Relaxed crystal structures

Zn3Hf2O7 (Cmc21), relaxed in r2SCAN:
{"group": "Cmc2_1", "cell": {"a": 18.921, "b": 5.354, "c": 5.363}, "sites": [["Zn", "4a", 0, 0.2533, 0], ["Zn", "8b", 0.2052, 0.2849, 0.0587], ["Hf", "8b", 0.1035, 0.2422, 0.5264], ["O", "4a", 0, 0.1141, 0.614], ["O", "8b", 0.0743, 0.4244, 0.2019], ["O", "8b", 0.1347, 0.0926, 0.8621], ["O", "8b", 0.2061, 0.3629, 0.4316]]}

Cd3Ti2O7 (Cmc21), relaxed in r2SCAN:
{"group": "Cmc2_1", "cell": {"a": 19.064, "b": 5.371, "c": 5.475}, "sites": [["Cd", "4a", 0, 0.2522, 0], ["Cd", "8b", 0.1927, 0.251, 0.0854], ["Ti", "8b", 0.1002, 0.2552, 0.5522], ["O", "4a", 0, 0.1585, 0.5592], ["O", "8b", 0.0801, 0.4526, 0.2337], ["O", "8b", 0.1187, 0.0544, 0.8297], ["O", "8b", 0.1979, 0.3372, 0.4951]]}

Zn3Zr2O7 (Cmc21), relaxed in r2SCAN:
{"group": "Cmc2_1", "cell": {"a": 19.055, "b": 5.378, "c": 5.366}, "sites": [["Zn", "4a", 0, 0.2544, 0], ["Zn", "8b", 0.2062, 0.288, 0.0558], ["Zr", "8b", 0.1034, 0.2405, 0.5257], ["O", "4a", 0, 0.1114, 0.6234], ["O", "8b", 0.0736, 0.4245, 0.2019], ["O", "8b", 0.1356, 0.096, 0.865], ["O", "8b", 0.2063, 0.3623, 0.4273]]}

Cd3Zr2O7 (Cmc21), relaxed in r2SCAN:
{"group": "Cmc2_1", "cell": {"a": 19.762, "b": 5.579, "c": 5.697}, "sites": [["Cd", "4a", 0, 0.2614, 0], ["Cd", "8b", 0.1974, 0.26, 0.0949], ["Zr", "8b", 0.1015, 0.2474, 0.546], ["O", "4a", 0, 0.1339, 0.597], ["O", "8b", 0.077, 0.4401, 0.2379], ["O", "8b", 0.1257, 0.0665, 0.8568], ["O", "8b", 0.2015, 0.3539, 0.4845]]}

Cd3Hf2O7 (Cmc21), relaxed in r2SCAN:
{"group": "Cmc2_1", "cell": {"a": 19.703, "b": 5.551, "c": 5.669}, "sites": [["Cd", "4a", 0, 0.262, 0], ["Cd", "8b", 0.1971, 0.2591, 0.0941], ["Hf", "8b", 0.1012, 0.2475, 0.5456], ["O", "4a", 0, 0.1362, 0.5918], ["O", "8b", 0.0772, 0.4424, 0.2398], ["O", "8b", 0.1247, 0.0645, 0.8548], ["O", "8b", 0.201, 0.3522, 0.487]]}
